Relaxed point defects in Sc2Se3O9 (P63/m)

Each is one defect in a periodic cell, named by the atoms that it adds and removes. Nearby atoms may have rearranged, and its site needn't be the most stable one. Unless it was free, the lattice is the bulk crystal's, which may come from another functional.

One interstitial Se atom (O54Sc12Se19, charge +4), loosely relaxed in r2SCAN:
85
Lattice="8.1879 0 -7.6726 -4.0939 7.0909 -7.6726 4.0939 7.0909 7.6726" pbc="T T T"
Se 2.881 9.213 -9.712
Se 6.997 12.238 -9.667
Se 6.373 6.742 -9.565
O 7.129 10.52 -9.575
O 5.734 2.741 -9.456
Se 2.791 5.26 -9.447
O 6.022 12.501 -8.29
O 6.723 5.845 -8.186
O 1.734 5.404 -8.14
O 3.563 10.007 -7.977
Sc -0.043 4.633 -7.426
Sc 8.207 4.756 -7.326
O 8.499 11.183 -7.08
O 4.429 4.161 -6.951
O 1.394 8.57 -6.973
O -1.743 8.783 -6.94
O 5.414 1.227 -6.817
O 6.788 8.736 -6.806
Se 3.1 9.634 -6.325
O 0.986 3.539 -5.861
O 0.233 6.248 -5.872
O 4.812 10.437 -5.886
O 2.536 11.274 -5.944
O 8.732 6.244 -5.788
O 6.75 4.424 -5.681
Se 1.602 7.189 -5.708
Se 5.954 0.275 -5.56
Se 5.105 4.981 -5.648
O 4.696 13.182 -5.647
Se 5.77 8.723 -5.521
O 2.426 1.682 -4.642
O 9.538 8.413 -4.531
O 0.159 11.042 -4.546
O 1.279 8.185 -4.404
O 8.557 11.367 -4.435
O 4.515 4.11 -4.327
O -1.926 8.753 -4.328
O 5.528 1.142 -4.169
Sc -0.053 4.572 -4.208
Sc 8.235 4.893 -4.191
O 6.56 9.17 -4.161
Sc 4.208 11.824 -4.058
O 3.587 9.914 -3.582
Sc 3.921 2.367 -3.547
O 1.735 5.283 -3.489
Sc -0.199 9.263 -3.436
Sc 8.452 9.641 -3.382
O 6.878 6.152 -3.347
O 2.717 12.897 -3.29
O 9.977 5.35 -3.236
O -1.269 5.784 -3.164
O -0.213 2.885 -3.143
O 5.8 12.35 -3.089
O 7.814 3.174 -2.967
Se 2.659 5.18 -2.074
Se 3.085 9.17 -2.125
O 2.906 3.441 -1.982
O 1.452 9.733 -2.032
Se 2.247 13.865 -1.974
O 3.528 0.872 -1.943
O 5.445 2.76 -1.882
Se 6.551 7.035 -1.942
O 7.914 8.082 -1.89
Se -0.844 2.086 -1.792
O -0.541 7.941 -1.843
O 7.314 10.689 -1.8
O 3.833 10.156 -0.982
O 1.542 5.372 -0.832
O 6.99 5.916 -0.719
O 2.667 12.939 -0.644
O -0.192 2.895 -0.469
Sc 3.804 2.31 -0.418
Sc 0.143 9.419 -0.356
Sc 8.268 9.514 -0.26
Sc 8.442 5.062 0.26
O 6.451 8.839 0.412
O 4.165 4.193 0.492
O 1.574 8.281 0.513
Se 5.43 8.933 1.744
Se 1.01 12.078 1.845
Se 4.756 4.873 1.868
Se 1.858 7.382 1.911
O 2.607 11.394 1.85
Se 1.214 1.927 1.971
O 1.073 3.646 1.982

One interstitial Se atom (O54Sc12Se19, charge +3, atomic moments summing to 0.8 μB), loosely relaxed in r2SCAN:
85
Lattice="8.1879 0 -7.6726 -4.0939 7.0909 -7.6726 4.0939 7.0909 7.6726" pbc="T T T"
Se 3.01 9.244 -9.657
Se 6.41 6.726 -9.563
O -0.501 7.949 -9.604
O 7.141 10.52 -9.628
Se 6.945 12.236 -9.602
O 5.697 2.801 -9.494
Se 2.653 5.292 -9.444
O 5.859 12.352 -8.301
O 6.777 5.875 -8.157
O 1.73 5.343 -8.028
O 3.429 10.002 -7.946
Sc 8.235 4.748 -7.317
O 1.519 8.261 -7.081
O 8.477 11.195 -7.079
O 5.445 1.225 -6.953
O -1.657 8.82 -6.958
O 4.462 4.134 -6.903
O 6.585 8.902 -6.928
Se 2.809 9.436 -6.371
O 0.949 3.457 -5.819
O 0.227 6.122 -5.786
O 8.773 6.23 -5.788
O 4.736 10.523 -5.837
O 2.536 11.829 -5.817
Se 5.998 0.293 -5.676
O 6.796 4.402 -5.663
Se -2.803 9.012 -5.719
O 4.736 13.258 -5.654
Se 5.157 4.977 -5.623
Se 1.658 6.943 -5.628
Se 5.613 8.947 -5.578
O 2.518 1.689 -4.645
O 9.454 8.465 -4.551
O 0.367 10.967 -4.577
O 1.346 8.099 -4.463
O 8.524 11.474 -4.423
O 5.63 1.192 -4.294
O 4.558 4.138 -4.283
O -1.856 8.737 -4.348
O 6.53 9.346 -4.265
Sc -0.095 4.457 -4.174
Sc 8.29 4.906 -4.182
Sc 4.026 11.871 -4.112
Sc 4.043 2.322 -3.566
O 1.707 5.208 -3.49
Sc -0.115 9.314 -3.475
O 3.54 9.955 -3.524
O 6.917 6.188 -3.415
Sc 8.353 9.702 -3.424
O 10.037 5.412 -3.258
O 2.572 12.958 -3.229
O -0.224 2.746 -3.145
O -1.249 5.709 -3.125
O 5.561 12.328 -2.972
O 7.914 3.273 -2.863
Se 2.678 5.139 -2.099
Se 3.073 9.151 -2.107
O 2.975 3.416 -2.005
Se 6.536 7.055 -2.016
O 1.437 9.698 -1.994
O 5.514 2.666 -1.926
O -0.523 7.929 -1.892
O 7.865 8.145 -1.94
Se 2.256 13.917 -1.878
Se -0.926 2.06 -1.762
O 7.297 10.757 -1.81
O 3.815 10.07 -0.905
O 1.603 5.312 -0.821
O 6.962 5.957 -0.789
O 2.711 12.942 -0.586
O -0.225 2.908 -0.487
Sc 3.896 2.343 -0.437
Sc 0.047 9.421 -0.353
Sc 8.247 9.549 -0.292
Sc 4.025 11.652 0.279
Sc 8.279 5.043 0.35
O 6.457 8.84 0.409
O 4.518 4.057 0.48
O 1.49 8.284 0.5
Se 5.484 8.875 1.776
Se 1.006 12.094 1.831
Se 4.879 4.936 1.873
Se 1.835 7.44 1.915
O 2.572 11.335 1.876
O 1.117 3.637 1.98

O in place of one Sc atom (O55Sc11Se18, charge +1, atomic moments summing to 1.7 μB), loosely relaxed in r2SCAN:
84
Lattice="8.1879 0 -7.6726 -4.0939 7.0909 -7.6726 4.0939 7.0909 7.6726" pbc="T T T"
Se 6.271 7.041 -10.017
O -0.42 7.933 -9.578
Se 6.89 12.223 -9.577
Se 2.671 5.294 -9.518
Se 3.174 9.19 -9.51
O 5.459 6.657 -8.637
O 5.823 12.292 -8.271
O -1.363 5.866 -8.241
O 1.697 5.357 -8.15
O 3.702 10.003 -8.126
Sc -0.023 4.668 -7.319
Sc 4.101 11.829 -7.323
O 1.312 8.23 -6.959
O 6.556 8.933 -6.961
O 4.505 4.013 -6.931
Se 5.915 0.191 -5.802
O 1.027 3.527 -5.752
Se 5.367 9.009 -5.773
O 2.588 11.538 -5.765
Se 9.136 12.033 -5.84
O 0.409 6.095 -5.677
Se 1.765 7.194 -5.712
Se -2.661 9.014 -5.671
O 5.101 10.709 -5.708
Se 5.162 4.865 -5.61
O 6.69 4.162 -5.498
O 8.564 6.407 -5.503
O 0.325 11.089 -4.551
O 8.375 11.205 -4.574
O 5.543 1.216 -4.51
O 2.453 1.711 -4.451
O -1.534 8.529 -4.431
O 6.309 8.797 -4.37
O 4.308 4.149 -4.3
O 1.47 8.12 -4.332
Sc -0.011 4.599 -4.218
Sc 8.25 4.658 -4.225
O 9.716 8.53 -4.216
Sc 4.025 11.85 -4.17
Sc 4.165 2.281 -3.499
Sc 0.103 9.404 -3.522
Sc 7.888 9.597 -3.46
O -0.326 2.685 -3.373
O 3.676 10.048 -3.281
O 1.619 5.211 -3.172
O 9.978 5.431 -3.221
O 6.899 5.847 -3.188
O 2.625 12.972 -3.206
O 8.01 2.964 -3.073
O -1.384 5.628 -3.068
O 5.667 12.394 -3.122
Se 2.867 5.077 -2.074
O 9.679 9.783 -2.053
O 7.711 8.058 -1.963
Se 3.17 9.16 -1.95
O -1.02 10.496 -1.98
O 5.613 2.643 -1.911
O 3.019 3.394 -1.913
Se 6.444 6.852 -1.931
O -0.493 7.889 -1.937
O 1.495 9.623 -1.884
Se 2.31 13.953 -1.869
O 7.188 10.687 -1.844
O 0.4 5.206 -0.613
O 2.017 5.518 -0.559
O 6.879 5.968 -0.562
O 3.793 10.021 -0.641
O 0.114 4.033 -0.443
Sc -0.041 9.426 -0.356
Sc 4.125 2.294 -0.324
Sc 8.256 9.46 -0.316
O 4.492 4.13 0.48
O 9.626 8.205 0.508
O 0.38 11.225 0.471
O 2.404 1.775 0.62
O 6.55 8.847 0.575
O 1.377 8.373 0.777
Se 5.031 4.936 1.854
O 8.664 6.194 1.929
Se 5.515 8.92 1.899
O 2.561 11.392 1.937
Se 1.751 7.276 1.964
O 1.37 3.584 2.214
Se 2.619 8.743 4.91

O in place of one Sc atom (O55Sc11Se18, charge -1), loosely relaxed in r2SCAN:
84
Lattice="8.1879 0 -7.6726 -4.0939 7.0909 -7.6726 4.0939 7.0909 7.6726" pbc="T T T"
Se 6.133 7.064 -9.798
O 5.618 2.809 -9.599
Se 2.746 5.246 -9.552
Se -1.707 6.909 -9.587
O -0.359 7.992 -9.61
Se 3.171 9.235 -9.581
Se 6.879 12.205 -9.631
O 5.847 6.317 -8.378
O -1.287 5.909 -8.294
O 5.836 12.337 -8.299
O 1.747 5.351 -8.194
O 3.765 10.042 -8.219
Sc 0.024 4.723 -7.302
Sc 4.138 11.833 -7.348
O 6.575 8.961 -6.966
O 4.412 4.004 -6.924
O 1.383 8.301 -6.948
Se 9.106 12.037 -5.863
Se 5.897 0.27 -5.819
Se -2.607 9.013 -5.754
O 2.625 11.523 -5.775
O 1.012 3.61 -5.712
Se 5.157 4.902 -5.684
O 0.459 6.174 -5.695
Se 1.824 7.246 -5.702
Se 5.452 9.028 -5.729
O 5.14 10.733 -5.711
O 6.653 4.149 -5.563
O 8.538 6.367 -5.566
O 5.454 1.298 -4.559
O -1.438 8.589 -4.586
O 8.408 11.219 -4.561
O 0.404 11.09 -4.462
O 2.416 1.804 -4.391
Sc 8.26 4.691 -4.369
O 9.643 8.463 -4.394
O 6.418 8.853 -4.351
O 4.314 4.26 -4.326
O 1.549 8.161 -4.317
Sc -0.154 4.772 -4.161
Sc 4.103 11.869 -4.184
Sc 4.156 2.426 -3.518
Sc 0.058 9.336 -3.483
Sc 8.148 9.491 -3.511
O -0.295 2.892 -3.269
O 9.953 5.34 -3.264
O 2.705 13.035 -3.261
O 7.964 2.952 -3.19
O -1.473 5.811 -3.178
O 6.928 5.834 -3.204
O 3.764 10.114 -3.231
O 5.751 12.469 -3.165
O 1.59 5.269 -3.136
Se -1.012 2.141 -1.975
Se 6.482 6.837 -1.953
O -1.017 10.493 -1.976
O 5.614 2.725 -1.924
O 3.014 3.439 -1.892
O -0.499 7.925 -1.913
O 7.748 8.04 -1.937
Se 3.194 9.221 -1.922
O 1.539 9.699 -1.903
O 7.174 10.634 -1.903
Se 2.509 5.047 -1.782
O -0.074 4.482 -0.884
O -0.21 3.026 -0.591
O 6.877 5.943 -0.573
O 3.812 10.066 -0.598
O 1.195 4.87 -0.45
Sc 0.021 9.33 -0.368
Sc 4.169 2.321 -0.32
Sc 8.163 9.476 -0.322
O 2.419 1.763 0.497
O 9.609 8.242 0.468
O 0.388 11.2 0.461
O 4.433 4.146 0.563
O 1.426 8.26 0.629
O 6.49 8.854 0.638
Se 5.063 4.928 1.929
O 8.696 6.217 1.901
O 2.572 11.492 1.903
Se 1.723 7.325 2.024
Se 5.458 9.009 1.968
O 1.371 3.582 2.115

O in place of one Sc atom (O55Sc11Se18, charge -3), loosely relaxed in r2SCAN:
84
Lattice="8.1879 0 -7.6726 -4.0939 7.0909 -7.6726 4.0939 7.0909 7.6726" pbc="T T T"
Se 6.128 7.111 -9.855
Se 3.169 9.215 -9.553
O 7.143 10.501 -9.604
Se -1.71 6.948 -9.54
Se 2.739 5.19 -9.442
O 5.741 6.47 -8.401
O -1.248 5.907 -8.296
O 5.738 12.349 -8.341
O 3.79 10.047 -8.206
O 1.689 5.274 -8.133
Sc 4.113 11.821 -7.283
O 4.49 4.072 -7.162
Sc -0.034 4.786 -7.099
O 1.363 8.277 -7.098
O 6.545 8.981 -6.887
Se 5.899 0.315 -5.751
Se 5.159 4.865 -5.82
Se 1.774 7.301 -5.772
Se -2.575 8.946 -5.763
Se 9.074 11.991 -5.789
O 8.497 6.181 -5.736
Se 5.342 8.997 -5.729
O 4.659 13.29 -5.737
O 1.029 3.672 -5.566
O 6.613 4.052 -5.606
O 0.408 6.272 -5.649
O 5.085 10.71 -5.645
O 2.652 11.573 -5.639
O 4.216 4.162 -4.572
O -1.347 8.734 -4.602
O 8.335 11.026 -4.603
O 5.367 1.311 -4.512
O 1.589 8.369 -4.46
Sc 8.213 4.604 -4.415
O 6.198 8.728 -4.293
O 2.28 1.824 -4.212
O 9.317 8.128 -4.243
O 0.483 11.267 -4.168
Sc 4.142 11.923 -4.088
Sc 0.017 4.589 -3.687
Sc 4.07 2.503 -3.457
Sc 7.974 9.402 -3.493
Sc 0.133 9.353 -3.435
O 9.911 5.249 -3.315
O 2.752 13.144 -3.255
O 7.986 2.878 -3.192
O 6.93 5.739 -3.165
O -1.499 5.832 -3.173
O 1.723 5.549 -3.148
O 5.828 12.546 -3.115
O 3.803 10.295 -2.987
Se 3.108 5.464 -2.143
Se 10.909 5.107 -1.978
O 9.576 9.726 -2.033
O 3.689 0.987 -1.9
O 5.656 2.767 -1.922
O 3.246 3.679 -1.89
Se 6.391 6.719 -1.923
O -0.502 7.976 -1.903
O 7.593 7.97 -1.867
O 7.066 10.561 -1.877
O 0.278 3.888 -1.766
Se 3.242 9.271 -1.761
O 1.561 9.668 -1.797
O -0.119 2.594 -1.255
O 2.693 6.085 -0.688
O 6.793 5.861 -0.516
O 3.769 10.043 -0.363
Sc 4.109 2.464 -0.34
Sc -0.025 9.363 -0.326
Sc 8.172 9.421 -0.344
O 2.407 1.71 0.471
O 9.608 8.234 0.504
O 0.353 11.27 0.451
O 1.271 8.381 0.823
O 6.6 8.946 0.825
O 4.459 3.997 0.884
O 1.247 3.503 2.01
Se 1.602 7.245 2.031
O 2.52 11.506 1.973
Se 5.082 4.962 2.104
Se 5.441 9.068 2.056
O 3.369 9.661 3.91
Se 2.858 8.879 5.291

O in place of one Sc atom (O55Sc11Se18, charge -5), loosely relaxed in r2SCAN:
84
Lattice="8.1879 0 -7.6726 -4.0939 7.0909 -7.6726 4.0939 7.0909 7.6726" pbc="T T T"
Se 6.048 7.251 -10.31
Se 3.156 9.254 -9.698
Se -1.632 6.894 -9.578
Se 2.876 4.966 -9.538
O 5.326 6.921 -8.883
O 1.713 5.03 -8.292
O 3.786 10.037 -8.304
O 5.795 12.336 -8.273
O 7.854 1.688 -8.239
O -1.204 6.003 -8.196
O 4.782 4.063 -7.251
Sc 4.173 11.705 -7.275
Sc 0.024 4.674 -7.227
O 1.192 8.217 -7.226
O 6.652 8.88 -6.899
O 6.687 5.544 -6.049
Se 1.739 7.359 -5.89
O 9.156 3.902 -5.81
Se 9.101 11.814 -5.763
O 0.901 3.489 -5.656
O -1.492 4.394 -5.708
Se 5.024 4.902 -5.75
O 0.495 6.165 -5.709
Se 5.523 8.821 -5.66
O 5.097 10.508 -5.684
O 4.771 13.082 -5.68
Se 5.947 0.183 -5.626
O 2.707 11.455 -5.641
O 3.481 4.038 -4.91
O 8.464 7.054 -4.845
O -1.455 9.194 -4.793
O 5.871 3.713 -4.741
O 1.436 8.394 -4.583
O 8.475 10.789 -4.585
O 2.43 1.547 -4.499
Sc 7.736 4.835 -4.512
O 0.469 11.466 -4.273
O 5.484 0.96 -4.226
O 6.406 8.753 -4.238
Sc 4.25 11.741 -4.11
Sc 0.037 4.703 -4
Sc 4.193 2.647 -3.789
Sc 8.429 8.952 -3.639
Sc 0.049 9.55 -3.591
O 7.998 2.968 -3.286
O 9.716 5.272 -3.268
O -1.496 5.763 -3.205
O 6.001 12.266 -3.243
O 3.829 10.032 -3.111
O 2.98 12.95 -3.139
O 1.52 5.554 -2.983
O 6.589 5.734 -2.953
O -0.096 3.11 -2.821
Se 3.149 5.456 -2.453
O -0.609 8.058 -2.17
O 3.272 3.72 -2.12
O 9.8 9.374 -2.054
O 3.649 1.022 -1.967
O 5.654 2.825 -2
Se 10.814 5.176 -2.034
O 1.504 9.668 -1.951
O 7.3 10.378 -1.973
O -1.026 10.575 -1.995
O 7.853 7.789 -1.877
Se 3.149 9.15 -1.844
Se 6.427 6.822 -1.7
O 3.132 6.106 -0.945
Sc 4.089 2.554 -0.539
Sc -0.057 9.294 -0.466
O 3.643 10.002 -0.48
Sc 8.389 9.429 -0.392
O 6.858 5.899 -0.333
O 2.311 2.184 0.326
O 1.243 8.114 0.543
O 6.551 9.02 0.513
O 0.469 11.085 0.452
O 4.561 3.997 0.791
O 9.402 8.226 0.83
Se 1.369 2.276 1.726
Se 5.523 8.927 1.853
Se 5.198 5.005 1.962
Se 1.737 7.331 1.968
O 2.143 8.65 2.966
Se 3.299 8.803 5.537

O in place of one Sc atom (O55Sc11Se18, charge +2, atomic moments summing to 0.8 μB), loosely relaxed in r2SCAN:
84
Lattice="8.1879 0 -7.6726 -4.0939 7.0909 -7.6726 4.0939 7.0909 7.6726" pbc="T T T"
Se 6.384 6.915 -9.66
O -0.452 7.969 -9.566
Se 3.176 9.218 -9.558
Se 6.905 12.239 -9.581
Se 2.691 5.265 -9.53
O 5.811 12.341 -8.306
O 1.671 5.366 -8.2
O -1.377 5.887 -8.241
O 6.145 6.156 -8.202
O 3.726 10.052 -8.202
Sc -0.032 4.697 -7.314
Sc 4.11 11.846 -7.33
O 6.478 8.969 -7.133
O 4.422 3.994 -7.002
O 1.36 8.23 -6.967
Se 5.374 9.031 -5.867
Se 5.889 0.255 -5.839
Se 9.117 12.084 -5.804
O 1.016 3.568 -5.724
Se 5.134 4.712 -5.686
O 0.422 6.126 -5.678
Se 1.788 7.208 -5.701
Se -2.65 8.965 -5.675
O 5.139 10.735 -5.735
O 2.635 11.533 -5.741
O 6.722 4.192 -5.625
O 8.591 6.396 -5.537
O 5.458 1.342 -4.611
O 6.373 8.756 -4.518
O 0.346 11.106 -4.526
O 8.384 11.224 -4.545
O 2.364 1.752 -4.371
O -1.548 8.613 -4.42
O 4.288 4.167 -4.347
O 1.503 8.147 -4.33
Sc -0.061 4.659 -4.208
Sc 8.341 4.691 -4.216
O 9.693 8.504 -4.201
Sc 4.08 11.864 -4.169
Sc 0.094 9.404 -3.527
Sc 7.866 9.588 -3.517
Sc 4.104 2.235 -3.447
O -0.395 2.746 -3.382
O 7.943 2.973 -3.172
O 10.012 5.435 -3.25
O 6.875 5.79 -3.236
O 3.776 10.101 -3.214
O 5.762 12.494 -3.185
O 2.679 12.992 -3.213
O 1.546 5.225 -3.095
O -1.449 5.741 -3.119
Se 10.778 8.772 -2.762
O 9.605 9.766 -2.055
Se 2.827 5.146 -2.034
Se 6.386 6.775 -1.977
O 7.619 8.025 -2.006
O -1.001 10.523 -1.98
O 5.605 2.624 -1.931
O 3.071 3.468 -1.885
O -0.415 7.898 -1.88
Se 3.187 9.194 -1.926
O 1.519 9.685 -1.897
O 7.1 10.633 -1.878
Se 2.297 13.947 -1.88
O 2.266 5.744 -0.576
O 6.848 5.946 -0.59
O 3.779 10.016 -0.575
O -0.032 3.627 -0.543
Sc 8.14 9.333 -0.405
Sc 0.003 9.501 -0.353
Sc 4.147 2.301 -0.285
O 0.114 4.797 -0.275
O 9.608 8.229 0.439
O 4.554 4.099 0.516
O 0.339 11.3 0.501
O 2.415 1.775 0.607
O 6.532 8.837 0.663
O 1.35 8.445 0.819
Se 5.074 4.932 1.877
O 8.672 6.23 1.908
Se 1.758 7.304 1.946
O 2.547 11.455 1.938
Se 5.455 8.956 1.953
O 1.239 3.55 2.126

O in place of one Sc atom (O55Sc11Se18, charge -2, atomic moments summing to 0.8 μB), loosely relaxed in r2SCAN:
84
Lattice="8.1879 0 -7.6726 -4.0939 7.0909 -7.6726 4.0939 7.0909 7.6726" pbc="T T T"
Se 6.156 7.091 -9.78
Se -1.719 6.926 -9.561
Se 3.145 9.21 -9.569
Se 2.745 5.18 -9.493
O -1.259 5.908 -8.296
O 5.855 6.402 -8.33
O 5.763 12.319 -8.322
O 1.692 5.269 -8.183
O 3.754 10.033 -8.212
Sc 4.111 11.811 -7.299
Sc -0.022 4.74 -7.193
O 4.466 4.052 -7.137
O 1.291 8.249 -7.055
O 6.554 9 -6.959
Se 5.889 0.306 -5.769
Se 5.142 4.88 -5.815
Se 1.771 7.279 -5.762
Se -2.604 8.97 -5.754
Se 5.375 8.985 -5.78
Se 9.095 11.986 -5.799
O 4.643 13.287 -5.753
O 1.041 3.654 -5.651
O -1.535 4.415 -5.698
O 5.097 10.691 -5.67
O 2.646 11.549 -5.669
O 6.619 4.101 -5.622
O 0.411 6.205 -5.636
O 8.51 6.291 -5.608
O -1.351 8.701 -4.629
O 8.37 11.012 -4.615
O 5.359 1.316 -4.539
O 4.231 4.179 -4.543
Sc 8.206 4.627 -4.393
O 1.574 8.288 -4.417
O 6.271 8.706 -4.364
O 2.295 1.816 -4.253
O 9.534 8.21 -4.159
O 0.472 11.229 -4.225
Sc 4.131 11.891 -4.126
Sc -0.014 4.764 -3.951
O -0.528 2.722 -3.59
Sc 4.072 2.496 -3.472
Sc 7.986 9.385 -3.511
Sc 0.112 9.352 -3.449
O 9.915 5.251 -3.293
O 2.75 13.104 -3.257
O 7.96 2.893 -3.196
O 1.667 5.419 -3.152
O 6.897 5.733 -3.153
O 5.827 12.514 -3.158
O -1.478 5.809 -3.128
O 3.818 10.238 -3.041
Se 3.036 5.416 -2.104
Se 10.923 5.097 -1.968
O 9.588 9.771 -2.022
O 3.672 0.972 -1.914
O 5.623 2.754 -1.927
O 3.169 3.641 -1.886
Se 6.392 6.732 -1.917
O -0.482 7.956 -1.898
O 7.625 7.964 -1.891
O -1.018 10.489 -1.937
O 7.082 10.549 -1.911
Se 3.253 9.225 -1.815
O 1.576 9.637 -1.831
O 0.114 4.054 -1.437
O -0.273 2.934 -0.95
O 2.525 6.005 -0.67
O 6.799 5.88 -0.51
O 3.778 10.008 -0.419
Sc 4.077 2.436 -0.343
Sc 0.031 9.356 -0.33
Sc 8.147 9.415 -0.335
O 2.336 1.744 0.449
O 0.41 11.261 0.437
O 9.61 8.232 0.481
O 4.465 4.007 0.82
O 6.564 8.882 0.778
O 1.307 8.432 0.905
O 1.264 3.535 2.041
Se 5.436 9.045 2.033
Se 5.077 4.949 2.063
Se 1.676 7.276 2.079
Se 2.848 8.963 5.299

O in place of one Sc atom (O55Sc11Se18, charge -4, atomic moments summing to 0.8 μB), loosely relaxed in r2SCAN:
84
Lattice="8.1879 0 -7.6726 -4.0939 7.0909 -7.6726 4.0939 7.0909 7.6726" pbc="T T T"
Se 6.022 7.256 -10.308
Se 3.195 9.248 -9.667
Se 2.889 4.934 -9.555
Se -1.616 6.938 -9.593
O 5.296 6.917 -8.884
O 7.849 1.683 -8.272
O 1.745 5.019 -8.29
O 3.776 10.012 -8.255
O -1.169 6.049 -8.218
O 5.777 12.349 -8.246
O 4.869 4.007 -7.324
Sc 0.033 4.704 -7.244
O 1.168 8.243 -7.223
Sc 4.162 11.695 -7.239
O 6.638 8.881 -6.897
O 5.293 1.152 -6.79
O 6.543 5.692 -5.921
Se 1.716 7.388 -5.884
O 9.086 3.961 -5.805
Se 5.082 4.719 -5.793
Se 9.114 11.795 -5.753
O 0.984 3.554 -5.662
O -1.472 4.381 -5.711
O 0.479 6.187 -5.714
Se 5.505 8.807 -5.662
O 5.091 10.5 -5.663
O 4.746 13.087 -5.666
Se 5.945 0.155 -5.612
O 2.695 11.448 -5.618
O 3.593 4.142 -4.93
O 8.447 6.972 -4.891
O 5.982 3.567 -4.84
O -1.514 9.242 -4.795
O 1.393 8.418 -4.579
O 8.497 10.746 -4.588
O 2.547 1.678 -4.507
Sc 7.808 4.84 -4.386
O 0.44 11.495 -4.266
O 5.528 0.918 -4.18
O 6.399 8.715 -4.245
Sc 4.235 11.727 -4.089
Sc 0.006 4.721 -4.01
Sc 4.301 2.598 -3.734
Sc 8.422 8.903 -3.68
Sc 0.014 9.574 -3.595
O 8.042 3.008 -3.229
O 9.671 5.294 -3.233
O -1.515 5.774 -3.212
O 6 12.234 -3.247
O 2.972 12.997 -3.166
O 3.812 10.024 -3.096
O 1.524 5.526 -2.999
O -0.128 3.095 -2.874
O 6.55 5.673 -2.928
Se 3.156 5.483 -2.475
O 3.339 3.738 -2.175
O -0.641 8.078 -2.177
O 9.786 9.294 -2.087
O 3.674 1.071 -1.985
O 5.684 2.81 -2.012
Se 10.791 5.188 -2.006
O 7.307 10.343 -1.978
O -1.058 10.594 -1.986
O 7.823 7.735 -1.893
O 1.478 9.687 -1.95
Se 3.12 9.159 -1.824
Se 6.39 6.785 -1.684
O 3.148 6.109 -0.957
Sc 4.094 2.595 -0.522
Sc -0.075 9.3 -0.467
Sc 8.386 9.323 -0.452
O 3.623 10.026 -0.468
O 6.834 5.881 -0.314
O 2.292 2.295 0.31
O 1.218 8.077 0.515
O 6.559 9.031 0.506
O 0.482 11.078 0.457
O 4.559 4.035 0.797
Se 1.337 2.333 1.702
Se 1.723 7.282 1.925
Se 5.569 8.984 1.879
Se 5.198 5.029 1.981
O 2.123 8.585 2.946
Se 3.306 8.776 5.5

O in place of one Se atom (O55Sc12Se17, charge +2), loosely relaxed in r2SCAN:
84
Lattice="8.1879 0 -7.6726 -4.0939 7.0909 -7.6726 4.0939 7.0909 7.6726" pbc="T T T"
Se 6.397 6.999 -9.774
Se 2.783 5.088 -9.677
Se 3.03 9.16 -9.697
O 6.738 5.964 -8.488
O 3.742 10.064 -8.469
O 1.642 5.28 -8.446
O 7.861 2.866 -8.141
O -1.447 5.908 -8.139
O 5.877 12.371 -8.097
Sc 7.992 4.759 -7.495
Sc 0.04 4.722 -7.362
Sc 4.088 11.731 -7.344
O 4.388 4.131 -7.217
O 1.36 8.322 -7.153
O 6.436 8.809 -7.225
O 5.381 1.176 -6.902
O 8.519 11.13 -6.911
O -0.916 9.166 -6.067
O 1.085 3.618 -5.778
O -1.42 4.39 -5.755
O 6.592 4.54 -5.832
Se 4.887 4.906 -5.813
O 8.696 6.1 -5.769
O 0.523 6.222 -5.832
Se 1.785 7.387 -5.811
Se 5.529 8.882 -5.801
O 5.074 10.548 -5.791
O 2.548 11.341 -5.764
Se 9.22 12.031 -5.664
O 4.499 13.147 -5.748
O -2.076 9.113 -5.491
O 4.365 3.885 -4.584
O 6.728 8.843 -4.617
O 1.31 8.349 -4.505
O 0.216 11.38 -4.477
O 2.209 1.63 -4.434
O 9.738 8.218 -4.444
O 5.278 0.973 -4.266
O 8.723 11.194 -4.286
Sc 0.051 4.779 -4.214
O -2.002 9.211 -4.201
Sc 4.152 11.697 -4.183
Sc 7.884 4.723 -4.09
Sc 3.911 2.255 -3.523
O -1.306 6.134 -3.463
Sc 8.264 9.41 -3.464
Sc 0.169 9.613 -3.452
O 7.606 2.86 -3.431
O 1.823 5.383 -3.383
O 5.929 12.25 -3.4
O 6.532 5.955 -3.239
O 3.843 9.916 -3.213
O -0.313 3.167 -3.082
O 2.901 12.857 -3.1
O 9.508 5.216 -3.006
O 5.484 2.667 -1.966
O -0.471 8.13 -2.01
Se -0.873 2.119 -1.888
O 2.966 3.492 -1.91
Se 2.692 5.215 -1.948
Se 10.77 5.26 -1.902
O 7.749 7.909 -1.928
Se 3.157 9.164 -1.874
O 9.737 9.63 -1.866
O 1.542 9.846 -1.906
O 7.182 10.471 -1.941
O -0.966 10.695 -1.944
Se 2.247 13.813 -1.885
O 3.383 0.947 -1.798
Se 6.355 6.887 -1.832
O 1.502 5.365 -0.767
O 6.83 5.826 -0.609
O 3.781 10.003 -0.56
Sc 4.14 2.426 -0.46
Sc -0.043 9.535 -0.357
Sc 8.195 9.357 -0.328
O 4.328 4.187 0.57
O 1.338 8.267 0.586
O 6.473 8.795 0.598
O 1.036 4.722 1.919
Se 5.095 4.985 1.858
Se 1.937 7.384 1.851
Se 5.367 8.986 1.854
Se 9.877 7.225 2.032
